Relaxed structures: Pm-3m Ti3AlN(100) on F-43m AlSb(100)

9 cells of Ti3AlN(100) on 8 of AlSb(100), with [001] along [001]; the film is strained by +0.0% and +0.0% in the plane and +0.2% along its normal. The learned potential PET-MAD placed the film on the substrate, for up to three pairs of terminations. DFT then relaxed up to 6 Å on each side of the interface, with the rest of the substrate held and the rest of the film rigid, and the same atoms of each slab alone.

The interface (91 Al, 27 N, 64 Sb and 81 Ti atoms), relaxed in r2SCAN+rVV10:
263
Lattice="8.7189 8.7189 0 -8.7189 8.7189 0 0 0 48" pbc="T T F"
Sb 1.915 4.372 6.849
Sb -2.444 8.731 6.849
Sb 6.275 8.731 6.849
Sb 1.915 13.091 6.849
Sb -1.899 4.371 6.855
Sb -6.259 8.73 6.855
Sb 2.46 8.73 6.855
Sb -1.899 13.09 6.855
Al 0.007 0.039 7.588
Al -4.352 4.399 7.588
Al 4.367 4.398 7.588
Al 0.007 8.758 7.588
Al -2.176 2.189 8.435
Al -6.535 6.549 8.435
Al 2.184 6.549 8.435
Al -2.163 6.553 8.435
Al -6.523 10.913 8.435
Al -2.176 10.908 8.435
Al 2.196 10.913 8.435
Al -2.163 15.272 8.435
Sb 0.01 2.143 10.027
Sb -4.349 6.503 10.027
Sb 4.37 6.503 10.027
Sb 0.01 6.577 10.033
Sb -4.35 10.936 10.033
Sb 0.01 10.862 10.027
Sb 4.369 10.936 10.033
Sb 0.01 15.296 10.033
Al 0 0 11.565
Al -4.359 4.359 11.565
Al 0 4.359 11.565
Al 4.359 4.359 11.565
Al -4.359 8.719 11.565
Al 0 8.719 11.565
Al 4.359 8.719 11.565
Al 0 13.078 11.565
Sb -2.18 4.359 13.106
Sb 2.18 4.359 13.106
Sb -6.539 8.719 13.106
Sb -2.18 8.719 13.106
Sb 2.18 8.719 13.106
Sb 6.539 8.719 13.106
Sb -2.18 13.078 13.106
Sb 2.18 13.078 13.106
Al -2.18 2.18 14.648
Al 2.18 2.18 14.648
Al -6.539 6.539 14.648
Al -2.18 6.539 14.648
Al 2.18 6.539 14.648
Al 6.539 6.539 14.648
Al -2.18 10.899 14.648
Al 2.18 10.899 14.648
Sb 0 2.18 16.189
Sb -4.359 6.539 16.189
Sb 0 6.539 16.189
Sb 4.359 6.539 16.189
Sb -4.359 10.899 16.189
Sb 0 10.899 16.189
Sb 4.359 10.899 16.189
Sb 0 15.258 16.189
Al 0 0 17.73
Al -4.359 4.359 17.73
Al 0 4.359 17.73
Al 4.359 4.359 17.73
Al -4.359 8.719 17.73
Al 0 8.719 17.73
Al 4.359 8.719 17.73
Al 0 13.078 17.73
Sb -2.18 4.359 19.271
Sb 2.18 4.359 19.271
Sb -6.539 8.719 19.271
Sb -2.18 8.719 19.271
Sb 2.18 8.719 19.271
Sb 6.539 8.719 19.271
Sb -2.18 13.078 19.271
Sb 2.18 13.078 19.271
Al -2.18 2.18 20.813
Al 2.18 2.18 20.813
Al -6.539 6.539 20.813
Al -2.18 6.539 20.813
Al 2.18 6.539 20.813
Al 6.539 6.539 20.813
Al -2.18 10.899 20.813
Al 2.18 10.899 20.813
Sb 0 2.18 22.354
Sb -4.359 6.539 22.354
Sb 0 6.539 22.354
Sb 4.359 6.539 22.354
Sb -4.359 10.899 22.354
Sb 0 10.899 22.354
Sb 4.359 10.899 22.354
Sb 0 15.258 22.354
Al 0 0 23.895
Al -4.359 4.359 23.895
Al 0 4.359 23.895
Al 4.359 4.359 23.895
Al -4.359 8.719 23.895
Al 0 8.719 23.895
Al 4.359 8.719 23.895
Al 0 13.078 23.895
Sb 2.192 4.286 25.391
Sb -6.543 8.569 25.386
Sb -2.153 8.649 25.395
Sb 2.13 8.985 25.432
Sb -2.163 13.094 25.426
Sb -2.175 4.252 25.482
Sb 6.585 8.854 25.523
Sb 2.125 13.084 25.505
Al 2.389 6.641 26.56
Al -5.658 10.751 26.57
Al -3.104 10.847 26.594
Al -1.831 6.46 26.902
Al 6.573 6.602 26.957
Al -6.404 6.511 27.119
Al 1.467 11.052 27.237
Al -2.126 2.273 27.382
Sb 0.482 6.212 28.279
Sb 4.3 6.83 28.344
Sb 3.716 11.555 28.542
Sb -3.849 6.487 28.619
Sb -0.018 15.283 28.7
Sb -0.357 9.394 28.819
Al -0.248 3.591 28.896
Al -0.331 12.449 28.93
Al 5.312 9.339 29.047
Al -3.378 9.495 28.954
Sb -6.169 9.669 29.01
Sb -3.16 12.296 29.026
Ti -1.706 2.189 30.643
Ti 1.468 10.977 30.575
Ti -2.086 5.147 30.705
Ti 1.058 7.909 30.719
Ti 3.806 13.5 30.667
Ti 3.951 5.195 30.763
Ti 0.924 5.021 30.854
Ti -4.67 7.843 30.91
Ti -1.827 7.958 30.881
N 2.577 9.286 30.931
N -3.261 9.404 30.924
N -0.22 12.3 30.884
N -0.31 0.748 31.007
Ti 1.155 2.214 30.988
N -3.237 3.546 30.994
N 2.542 3.783 30.971
N -6.13 6.418 30.992
N -0.522 6.48 31.046
Ti 4.048 7.905 31.025
Ti 7.074 7.905 30.97
Ti -7.498 8.049 30.971
Ti 0.993 13.92 31.006
N 5.589 6.51 31.101
Ti -1.611 10.754 31.084
Ti -4.665 10.995 31.103
Ti 4.147 10.67 31.182
Ti -1.869 13.625 31.21
Al -0.333 3.605 33.034
Ti -3.157 3.652 33.033
Al -3.225 6.45 33.017
Al 2.511 6.514 32.981
Ti -3.142 9.218 33.034
Al -0.338 9.311 33.036
Al -6.12 9.412 33.012
Ti 2.414 9.402 33.02
Ti -0.144 12.117 33.013
Al 2.632 12.242 32.969
Al -0.306 15.222 33.023
Ti -0.34 0.778 33.068
Ti 2.551 3.725 33.05
Ti -6.029 6.418 33.054
Ti 5.305 6.392 33.104
Ti -0.377 6.478 33.052
Al 5.534 9.341 33.072
Al -3.223 12.254 33.063
Ti -1.791 13.681 34.945
Ti 1.138 2.132 35.044
Ti -7.554 7.946 34.983
Ti 6.942 7.919 34.998
Ti -1.707 10.747 35.049
Ti -4.648 10.844 34.982
Ti 4.072 10.8 34.989
Ti 1.138 13.73 34.98
N -0.308 0.658 35.126
Ti -1.738 2.139 35.083
N -3.221 3.55 35.101
N 2.59 3.564 35.105
Ti -4.684 4.987 35.095
Ti -1.78 5.024 35.116
Ti 1.139 5.037 35.093
Ti 4.001 5.033 35.127
N -6.127 6.463 35.117
N -0.325 6.469 35.112
N 5.498 6.457 35.137
Ti -4.654 7.896 35.064
Ti -1.799 7.89 35.132
Ti 3.992 7.888 35.051
Ti 1.089 7.962 35.114
N -3.231 9.376 35.109
N 2.596 9.371 35.088
Ti 1.179 10.847 35.116
N -0.313 12.266 35.088
Ti -0.311 0.652 37.145
Ti -3.218 3.558 37.145
Al -0.313 3.557 37.126
Ti 2.595 3.558 37.145
Ti -6.124 6.464 37.145
Al -3.22 6.463 37.126
Ti -0.311 6.464 37.145
Al 2.593 6.463 37.126
Ti 5.501 6.464 37.145
Al -6.126 9.37 37.126
Ti -3.218 9.371 37.145
Al -0.313 9.37 37.126
Ti 2.595 9.371 37.145
Al 5.499 9.37 37.126
Al -3.22 12.276 37.126
Ti -0.311 12.277 37.145
Al 2.593 12.276 37.126
Al -0.313 15.182 37.126
N -0.317 0.649 39.196
Ti -1.767 2.107 39.185
Ti 1.137 2.102 39.183
N -3.223 3.555 39.196
N 2.589 3.555 39.196
Ti -4.673 5.013 39.185
Ti -1.77 5.008 39.183
Ti 1.14 5.013 39.185
Ti 4.043 5.008 39.183
N -6.13 6.462 39.196
N -0.317 6.462 39.196
N 5.496 6.462 39.196
Ti -7.579 7.919 39.185
Ti -4.676 7.915 39.183
Ti -1.767 7.919 39.185
Ti 1.137 7.915 39.183
Ti 4.046 7.919 39.185
Ti 6.949 7.915 39.183
N -3.223 9.368 39.196
N 2.589 9.368 39.196
Ti -4.673 10.826 39.185
Ti -1.77 10.821 39.183
Ti 1.14 10.826 39.185
Ti 4.043 10.821 39.183
N -0.317 12.274 39.196
Ti -1.767 13.732 39.185
Ti 1.137 13.727 39.183
Al -0.312 3.559 41.139
Al -3.218 6.466 41.139
Al 2.594 6.466 41.139
Al -6.125 9.372 41.139
Al -0.312 9.372 41.139
Al 5.501 9.372 41.139
Al -3.218 12.278 41.139
Al 2.594 12.278 41.139
Al -0.312 15.185 41.139
Ti -0.312 0.654 41.203
Ti -3.218 3.561 41.203
Ti 2.594 3.561 41.203
Ti -6.125 6.467 41.203
Ti -0.312 6.467 41.203
Ti 5.501 6.467 41.203
Ti -3.218 9.373 41.203
Ti 2.594 9.373 41.203
Ti -0.312 12.28 41.203

The strained slab of Pm-3m Ti3AlN(100) alone (27 Al, 27 N and 81 Ti atoms), relaxed in r2SCAN+rVV10:
135
Lattice="8.7189 8.7189 0 -8.7189 8.7189 0 0 0 24" pbc="T T F"
N -0.297 0.635 6.819
N -3.203 3.541 6.818
N 2.609 3.541 6.819
N -6.109 6.448 6.819
N -0.297 6.448 6.819
N 5.516 6.448 6.821
N -3.203 9.354 6.819
N 2.609 9.354 6.82
N -0.297 12.26 6.821
Ti -1.75 2.089 7.139
Ti 1.155 2.089 7.137
Ti -4.657 4.995 7.138
Ti -1.752 4.996 7.137
Ti 1.156 4.995 7.139
Ti 4.061 4.995 7.143
Ti -7.562 7.901 7.14
Ti -4.657 7.901 7.137
Ti -1.749 7.901 7.138
Ti 1.156 7.901 7.142
Ti 4.063 7.901 7.14
Ti 6.969 7.902 7.141
Ti -4.656 10.807 7.141
Ti -1.751 10.808 7.142
Ti 1.156 10.807 7.14
Ti 4.062 10.808 7.14
Ti -1.75 13.714 7.142
Ti 1.155 13.714 7.14
Ti -0.295 0.638 9.019
Ti -3.204 3.544 9.019
Al -0.298 3.542 8.996
Ti 2.606 3.54 9.019
Ti -6.108 6.449 9.019
Al -3.204 6.448 8.995
Ti -0.299 6.447 9.019
Al 2.608 6.448 8.997
Ti 5.515 6.45 9.02
Al -6.11 9.354 8.996
Ti -3.204 9.352 9.019
Al -0.297 9.354 8.997
Ti 2.61 9.355 9.02
Al 5.516 9.355 8.997
Al -3.204 12.26 8.998
Ti -0.296 12.261 9.02
Al 2.609 12.261 8.996
Al -0.297 15.167 8.997
N -0.298 0.636 11.063
Ti -1.749 2.091 11.066
Ti 1.157 2.088 11.068
N -3.204 3.542 11.063
N 2.609 3.542 11.063
Ti -4.657 4.995 11.067
Ti -1.752 4.997 11.068
Ti 1.154 4.994 11.067
Ti 4.061 4.996 11.065
N -6.11 6.449 11.063
N -0.298 6.448 11.063
N 5.515 6.448 11.063
Ti -7.562 7.903 11.066
Ti -4.655 7.9 11.068
Ti -1.749 7.903 11.067
Ti 1.158 7.9 11.066
Ti 4.064 7.903 11.067
Ti 6.969 7.902 11.066
N -3.204 9.354 11.063
N 2.609 9.355 11.063
Ti -4.657 10.808 11.066
Ti -1.75 10.808 11.065
Ti 1.157 10.808 11.066
Ti 4.063 10.808 11.067
N -0.297 12.261 11.063
Ti -1.75 13.715 11.065
Ti 1.156 13.714 11.066
Ti -0.295 0.636 13.117
Ti -3.202 3.543 13.117
Al -0.297 3.542 13.098
Ti 2.611 3.543 13.117
Ti -6.108 6.449 13.117
Al -3.204 6.448 13.098
Ti -0.295 6.449 13.117
Al 2.609 6.448 13.098
Ti 5.517 6.449 13.117
Al -6.11 9.354 13.098
Ti -3.202 9.355 13.117
Al -0.297 9.354 13.098
Ti 2.611 9.355 13.117
Al 5.515 9.354 13.098
Al -3.204 12.261 13.098
Ti -0.295 12.262 13.117
Al 2.609 12.261 13.098
Al -0.297 15.167 13.098
N -0.301 0.634 15.168
Ti -1.751 2.091 15.157
Ti 1.153 2.087 15.154
N -3.207 3.54 15.168
N 2.605 3.54 15.168
Ti -4.657 4.998 15.157
Ti -1.754 4.993 15.154
Ti 1.156 4.998 15.157
Ti 4.059 4.993 15.154
N -6.114 6.446 15.168
N -0.301 6.446 15.168
N 5.512 6.446 15.168
Ti -7.563 7.904 15.157
Ti -4.66 7.899 15.154
Ti -1.751 7.904 15.157
Ti 1.153 7.899 15.154
Ti 4.062 7.904 15.157
Ti 6.965 7.899 15.154
N -3.207 9.353 15.168
N 2.605 9.353 15.168
Ti -4.657 10.81 15.157
Ti -1.754 10.806 15.154
Ti 1.156 10.81 15.157
Ti 4.059 10.806 15.154
N -0.301 12.259 15.168
Ti -1.751 13.717 15.157
Ti 1.153 13.712 15.154
Al -0.296 3.544 17.11
Al -3.202 6.45 17.11
Al 2.61 6.45 17.11
Al -6.109 9.357 17.11
Al -0.296 9.357 17.11
Al 5.517 9.357 17.11
Al -3.202 12.263 17.11
Al 2.61 12.263 17.11
Al -0.296 15.169 17.11
Ti -0.296 0.639 17.174
Ti -3.202 3.546 17.174
Ti 2.61 3.546 17.174
Ti -6.108 6.452 17.174
Ti -0.296 6.452 17.174
Ti 5.517 6.452 17.174
Ti -3.202 9.358 17.174
Ti 2.61 9.358 17.174
Ti -0.296 12.264 17.174

The interface (91 Al, 27 N, 64 Sb and 81 Ti atoms), relaxed in r2SCAN+rVV10:
263
Lattice="8.7189 8.7189 0 -8.7189 8.7189 0 0 0 48" pbc="T T F"
Sb -1.899 4.371 6.864
Sb 1.915 4.372 6.858
Sb -6.259 8.73 6.864
Sb -2.444 8.731 6.858
Sb 2.46 8.73 6.864
Sb 6.275 8.731 6.858
Sb -1.899 13.09 6.864
Sb 1.915 13.091 6.858
Al 0.007 0.039 7.597
Al -4.352 4.399 7.597
Al 4.367 4.398 7.597
Al 0.007 8.758 7.597
Al -2.176 2.189 8.445
Al -6.535 6.549 8.445
Al 2.184 6.549 8.445
Al -2.163 6.553 8.444
Al -6.523 10.913 8.444
Al -2.176 10.908 8.445
Al 2.196 10.913 8.444
Al -2.163 15.272 8.444
Sb 0.01 2.143 10.036
Sb -4.349 6.503 10.036
Sb 4.37 6.503 10.036
Sb 0.01 6.577 10.042
Sb -4.35 10.936 10.042
Sb 0.01 10.862 10.036
Sb 4.369 10.936 10.042
Sb 0.01 15.296 10.042
Al 0 0 11.574
Al -4.359 4.359 11.574
Al 0 4.359 11.574
Al 4.359 4.359 11.574
Al -4.359 8.719 11.574
Al 0 8.719 11.574
Al 4.359 8.719 11.574
Al 0 13.078 11.574
Sb -2.18 4.359 13.116
Sb 2.18 4.359 13.116
Sb -6.539 8.719 13.116
Sb -2.18 8.719 13.116
Sb 2.18 8.719 13.116
Sb 6.539 8.719 13.116
Sb -2.18 13.078 13.116
Sb 2.18 13.078 13.116
Al -2.18 2.18 14.657
Al 2.18 2.18 14.657
Al -6.539 6.539 14.657
Al -2.18 6.539 14.657
Al 2.18 6.539 14.657
Al 6.539 6.539 14.657
Al -2.18 10.899 14.657
Al 2.18 10.899 14.657
Sb 0 2.18 16.198
Sb -4.359 6.539 16.198
Sb 0 6.539 16.198
Sb 4.359 6.539 16.198
Sb -4.359 10.899 16.198
Sb 0 10.899 16.198
Sb 4.359 10.899 16.198
Sb 0 15.258 16.198
Al 0 0 17.74
Al -4.359 4.359 17.74
Al 0 4.359 17.74
Al 4.359 4.359 17.74
Al -4.359 8.719 17.74
Al 0 8.719 17.74
Al 4.359 8.719 17.74
Al 0 13.078 17.74
Sb -2.18 4.359 19.281
Sb 2.18 4.359 19.281
Sb -6.539 8.719 19.281
Sb -2.18 8.719 19.281
Sb 2.18 8.719 19.281
Sb 6.539 8.719 19.281
Sb -2.18 13.078 19.281
Sb 2.18 13.078 19.281
Al -2.18 2.18 20.822
Al 2.18 2.18 20.822
Al -6.539 6.539 20.822
Al -2.18 6.539 20.822
Al 2.18 6.539 20.822
Al 6.539 6.539 20.822
Al -2.18 10.899 20.822
Al 2.18 10.899 20.822
Sb 0 2.18 22.363
Sb -4.359 6.539 22.363
Sb 0 6.539 22.363
Sb 4.359 6.539 22.363
Sb -4.359 10.899 22.363
Sb 0 10.899 22.363
Sb 4.359 10.899 22.363
Sb 0 15.258 22.363
Al 0 0 23.905
Al -4.359 4.359 23.905
Al 0 4.359 23.905
Al 4.359 4.359 23.905
Al -4.359 8.719 23.905
Al 0 8.719 23.905
Al 4.359 8.719 23.905
Al 0 13.078 23.905
Sb 2.175 4.39 25.441
Sb 6.521 8.71 25.356
Sb -6.53 8.79 25.429
Sb -2.154 8.82 25.448
Sb 2.186 8.791 25.409
Sb -2.223 4.352 25.482
Sb -2.189 12.919 25.53
Sb 2.231 12.968 25.506
Al 6.471 6.52 26.839
Al 2.163 15.257 26.845
Al -2.243 6.63 26.93
Al 2.158 6.629 26.926
Al 6.175 10.819 26.969
Al 2.224 2.248 27.069
Al 2.702 10.807 27.142
Al -2.145 10.787 27.398
Sb -0.173 1.959 28.221
Sb -4.49 7.195 28.441
Sb -0.045 15.343 28.357
Sb -0.056 6.77 28.487
Sb 4.374 6.982 28.502
Sb 0.412 10.438 28.51
Sb -4.767 12.546 28.635
Al 4.506 9.798 28.784
Al -4.233 9.885 28.767
Al -1.178 12.835 28.965
Sb 4.615 12.723 29.172
Al -1.3 4.157 29.457
Ti -2.833 6.094 30.684
Ti 2.845 11.107 30.719
Ti -2.852 11.464 30.676
Ti 0.286 2.464 30.849
Ti 3.184 5.493 30.813
Ti 5.79 8.222 30.796
Ti -5.538 8.451 30.836
Ti 0.107 8.547 30.753
Al 5.997 10.924 30.761
Al 0.232 5.633 30.922
Al 2.982 8.384 30.918
Al -2.752 8.7 30.944
Al -5.648 11.31 30.944
Ti 0.126 14.286 30.906
Al 2.999 14.343 30.889
Al 0.112 17.106 30.856
Al 0.078 11.407 31.009
Al -2.745 14.206 30.978
Ti -1.334 4.087 32.535
Ti 4.559 12.747 32.568
N -2.77 5.55 32.691
N 0.083 2.614 32.828
Ti 1.571 4.054 32.85
N 3.015 5.523 32.837
Ti -1.346 7.048 32.847
Ti 1.554 6.978 32.849
N 5.927 8.374 32.824
N 0.131 8.477 32.813
Ti 7.397 9.819 32.82
N 3.078 11.328 32.766
N -2.754 11.396 32.813
Ti 1.656 12.799 32.838
Ti 1.579 15.74 32.838
Ti -4.21 7.015 32.878
Ti 4.456 6.963 32.949
N -5.668 8.469 32.857
Ti 4.484 9.836 32.853
Ti -7.143 9.897 32.909
Ti -1.329 9.944 32.921
Ti 1.597 9.894 32.917
Ti -4.23 12.803 32.949
N 0.179 14.24 32.917
Ti -1.316 15.68 32.926
Ti -4.224 9.965 32.963
Ti -1.298 12.802 32.972
Ti -2.764 5.429 34.819
Al 5.94 11.355 34.841
Ti 0.038 2.688 34.872
Al 0.099 5.524 34.862
Ti 2.947 5.539 34.902
Ti -5.707 8.407 34.901
Al -2.769 8.439 34.896
Ti 0.132 8.391 34.892
Al 3.031 8.447 34.903
Ti 5.957 8.512 34.889
Ti -2.777 11.347 34.906
Al -5.707 11.357 34.91
Al 0.162 11.351 34.915
Ti 3.13 11.401 34.862
Al 3.076 14.242 34.874
Al -2.779 14.261 34.923
Ti 0.199 14.274 34.927
Al 0.124 17.171 34.901
N 0.129 2.631 36.945
Ti -1.324 4.085 36.948
Ti 1.582 4.084 36.945
N -2.777 5.538 36.945
N 3.035 5.538 36.945
Ti -4.23 6.992 36.948
Ti -1.324 6.99 36.945
Ti 1.582 6.992 36.948
Ti 4.489 6.99 36.945
N -5.684 8.444 36.945
N 0.129 8.444 36.945
N 5.941 8.444 36.945
Ti -7.137 9.898 36.948
Ti -4.23 9.897 36.945
Ti -1.324 9.898 36.948
Ti 1.582 9.897 36.945
Ti 4.489 9.898 36.948
Ti 7.395 9.897 36.945
N -2.777 11.35 36.945
N 3.035 11.35 36.945
Ti -4.23 12.804 36.948
Ti -1.324 12.803 36.945
Ti 1.582 12.804 36.948
Ti 4.489 12.803 36.945
N 0.129 14.257 36.945
Ti -1.324 15.711 36.948
Ti 1.582 15.709 36.945
Ti 0.13 2.633 38.995
Ti -2.776 5.539 38.995
Al 0.132 5.538 39.003
Ti 3.036 5.539 38.995
Ti -5.683 8.445 38.995
Al -2.774 8.445 39.003
Ti 0.13 8.445 38.995
Al 3.038 8.445 39.003
Ti 5.943 8.445 38.995
Al -5.681 11.351 39.003
Ti -2.776 11.352 38.995
Al 0.132 11.351 39.003
Ti 3.036 11.352 38.995
Al 5.944 11.351 39.003
Al -2.774 14.257 39.003
Ti 0.13 14.258 38.995
Al 3.038 14.257 39.003
Al 0.132 17.164 39.003
Ti -1.321 4.082 40.858
Ti 1.583 4.084 40.86
Ti -4.227 6.989 40.858
Ti -1.324 6.99 40.86
Ti 1.586 6.989 40.858
Ti 4.489 6.99 40.86
Ti -7.133 9.895 40.858
Ti -4.23 9.896 40.86
Ti -1.321 9.895 40.858
Ti 1.583 9.896 40.86
Ti 4.492 9.895 40.858
Ti 7.395 9.896 40.86
Ti -4.227 12.801 40.858
Ti -1.324 12.803 40.86
Ti 1.586 12.801 40.858
Ti 4.489 12.803 40.86
Ti -1.321 15.708 40.858
Ti 1.583 15.709 40.86
N 0.132 2.629 41.194
N -2.774 5.535 41.194
N 3.038 5.535 41.194
N -5.681 8.441 41.194
N 0.132 8.441 41.194
N 5.945 8.441 41.194
N -2.774 11.348 41.194
N 3.038 11.348 41.194
N 0.132 14.254 41.194

The strained slab of Pm-3m Ti3AlN(100) alone (27 Al, 27 N and 81 Ti atoms), relaxed in r2SCAN+rVV10:
135
Lattice="8.7189 8.7189 0 -8.7189 8.7189 0 0 0 24" pbc="T T F"
Ti 0.096 2.582 6.823
Ti -2.81 5.489 6.824
Ti 3.003 5.488 6.823
Ti -5.716 8.395 6.824
Ti 0.096 8.395 6.824
Ti 5.909 8.395 6.824
Ti -2.81 11.301 6.824
Ti 3.002 11.302 6.824
Ti 0.097 14.207 6.824
Al 0.096 5.488 6.859
Al -2.81 8.395 6.859
Al 3.002 8.395 6.859
Al -5.716 11.301 6.859
Al 0.096 11.301 6.859
Al 5.909 11.301 6.859
Al -2.81 14.207 6.859
Al 3.002 14.207 6.859
Al 0.096 17.113 6.859
N 0.096 2.582 8.815
N -2.81 5.488 8.815
N 3.002 5.488 8.815
N -5.716 8.395 8.815
N 0.096 8.395 8.815
N 5.909 8.394 8.815
N -2.81 11.301 8.815
N 3.002 11.301 8.815
N 0.096 14.207 8.815
Ti -1.357 4.035 8.883
Ti 1.549 4.035 8.884
Ti -4.263 6.941 8.884
Ti -1.357 6.941 8.884
Ti 1.549 6.941 8.883
Ti 4.455 6.941 8.884
Ti -7.17 9.848 8.884
Ti -4.263 9.848 8.884
Ti -1.357 9.848 8.884
Ti 1.549 9.848 8.884
Ti 4.456 9.848 8.883
Ti 7.362 9.848 8.884
Ti -4.263 12.754 8.883
Ti -1.357 12.754 8.885
Ti 1.549 12.754 8.884
Ti 4.455 12.754 8.884
Ti -1.357 15.661 8.884
Ti 1.549 15.66 8.885
Ti 0.096 2.582 10.874
Ti -2.81 5.488 10.874
Al 0.096 5.488 10.88
Ti 3.002 5.488 10.874
Ti -5.717 8.395 10.874
Al -2.81 8.395 10.88
Ti 0.096 8.394 10.874
Al 3.002 8.394 10.88
Ti 5.908 8.395 10.874
Al -5.717 11.301 10.88
Ti -2.811 11.301 10.874
Al 0.096 11.301 10.88
Ti 3.003 11.301 10.874
Al 5.909 11.301 10.88
Al -2.81 14.207 10.88
Ti 0.096 14.207 10.874
Al 3.002 14.207 10.88
Al 0.096 17.113 10.88
N 0.096 2.582 12.925
Ti -1.357 4.036 12.928
Ti 1.549 4.034 12.925
N -2.811 5.488 12.925
N 3.002 5.488 12.925
Ti -4.263 6.942 12.928
Ti -1.357 6.941 12.925
Ti 1.549 6.942 12.928
Ti 4.456 6.94 12.925
N -5.717 8.394 12.925
N 0.096 8.394 12.925
N 5.908 8.394 12.925
Ti -7.17 9.848 12.928
Ti -4.263 9.847 12.925
Ti -1.357 9.848 12.928
Ti 1.549 9.847 12.925
Ti 4.455 9.848 12.928
Ti 7.362 9.847 12.925
N -2.811 11.301 12.925
N 3.002 11.301 12.925
Ti -4.263 12.755 12.928
Ti -1.357 12.753 12.925
Ti 1.549 12.755 12.928
Ti 4.456 12.753 12.925
N 0.096 14.207 12.925
Ti -1.357 15.661 12.928
Ti 1.549 15.659 12.925
Ti 0.097 2.583 14.975
Ti -2.809 5.489 14.975
Al 0.099 5.489 14.984
Ti 3.003 5.489 14.975
Ti -5.716 8.396 14.975
Al -2.807 8.395 14.984
Ti 0.097 8.396 14.975
Al 3.005 8.395 14.984
Ti 5.91 8.396 14.975
Al -5.714 11.301 14.984
Ti -2.809 11.302 14.975
Al 0.099 11.301 14.984
Ti 3.003 11.302 14.975
Al 5.911 11.301 14.984
Al -2.807 14.207 14.984
Ti 0.097 14.208 14.975
Al 3.005 14.207 14.984
Al 0.099 17.114 14.984
Ti -1.354 4.033 16.838
Ti 1.55 4.034 16.84
Ti -4.26 6.939 16.838
Ti -1.357 6.94 16.84
Ti 1.553 6.939 16.838
Ti 4.456 6.94 16.84
Ti -7.166 9.845 16.838
Ti -4.263 9.847 16.84
Ti -1.354 9.845 16.838
Ti 1.549 9.846 16.84
Ti 4.459 9.845 16.838
Ti 7.362 9.847 16.84
Ti -4.26 12.752 16.838
Ti -1.357 12.753 16.84
Ti 1.553 12.752 16.838
Ti 4.456 12.753 16.84
Ti -1.354 15.658 16.838
Ti 1.55 15.659 16.84
N 0.099 2.579 17.175
N -2.807 5.485 17.175
N 3.005 5.485 17.175
N -5.714 8.392 17.175
N 0.099 8.392 17.175
N 5.911 8.392 17.175
N -2.807 11.298 17.175
N 3.005 11.298 17.175
N 0.099 14.204 17.175
